Relaxed crystal structures

Fe3P (I-4), relaxed in PBE:
{"group": "I-4", "cell": {"a": 9.044, "c": 4.372}, "sites": [["Fe", "8g", 0.0785, 0.1059, 0.2343], ["Fe", "8g", 0.3628, 0.031, 0.9901], ["Fe", "8g", 0.17, 0.2201, 0.7582], ["P", "8g", 0.2907, 0.0451, 0.4936]]}

Fe3NiP2 (Pmn21), relaxed in PBE:
{"group": "Pmn2_1", "cell": {"a": 3.538, "b": 5.668, "c": 6.576}, "sites": [["Ni", "2a", 0, 0.613, 0.066], ["Fe", "2a", 0, 0.1073, 0.4332], ["Fe", "2a", 0, 0.709, 0.6631], ["Fe", "2a", 0, 0.2284, 0.834], ["P", "2a", 0, 1.0049, 0.1172], ["P", "2a", 0, 0.4909, 0.3777]]}

Fe2CoP (I-4), relaxed in PBE:
{"group": "I-4", "cell": {"a": 9.017, "c": 4.365}, "sites": [["Fe", "8g", 0.0816, 0.1052, 0.2278], ["Co", "8g", 0.3612, 0.0299, 0.9812], ["Fe", "8g", 0.1743, 0.22, 0.7519], ["P", "8g", 0.2929, 0.0418, 0.488]]}

Fe5CoP2 (C2), relaxed in PBE:
{"group": "I2", "cell": {"a": 9.084, "b": 4.381, "c": 8.953, "beta": 89.63}, "sites": [["Fe", "4c", 0.1053, 0.231, 0.0807], ["Fe", "4c", 0.9206, 0.7672, 0.1066], ["Co", "4c", 0.0316, 0.9835, 0.3607], ["Fe", "4c", 0.6402, 0.0153, 0.0292], ["Fe", "4c", 0.2203, 0.7553, 0.1727], ["Fe", "4c", 0.8285, 0.2459, 0.2203], ["P", "4c", 0.0422, 0.489, 0.2924], ["P", "4c", 0.7072, 0.5088, 0.0446]]}

MnFeP (P-62m), relaxed in PBE:
{"group": "P-62m", "cell": {"a": 6.037, "c": 3.279}, "sites": [["Fe", "3f", 0.2559, 0, 0], ["Mn", "3g", 0.5964, 0, 0.5], ["P", "2c", "1/3", "2/3", 0], ["P", "1b", 0, 0, 0.5]]}

FeCoP (P4/nmm), relaxed in PBE:
{"group": "P4/nmm", "origin": 1, "cell": {"a": 3.449, "c": 5.615}, "sites": [["Co", "2a", 0, 0, 0], ["Fe", "2c", 0, 0.5, 0.3667], ["P", "2c", 0, 0.5, 0.7513]]}

Fe3P (Pnma), relaxed in PBE:
{"group": "Pnma", "cell": {"a": 5.731, "b": 6.8, "c": 4.689}, "sites": [["Fe", "8d", 0.1823, 0.0482, 0.348], ["Fe", "4c", 0.0055, 0.25, 0.9046], ["P", "4c", 0.8892, 0.25, 0.4374]]}
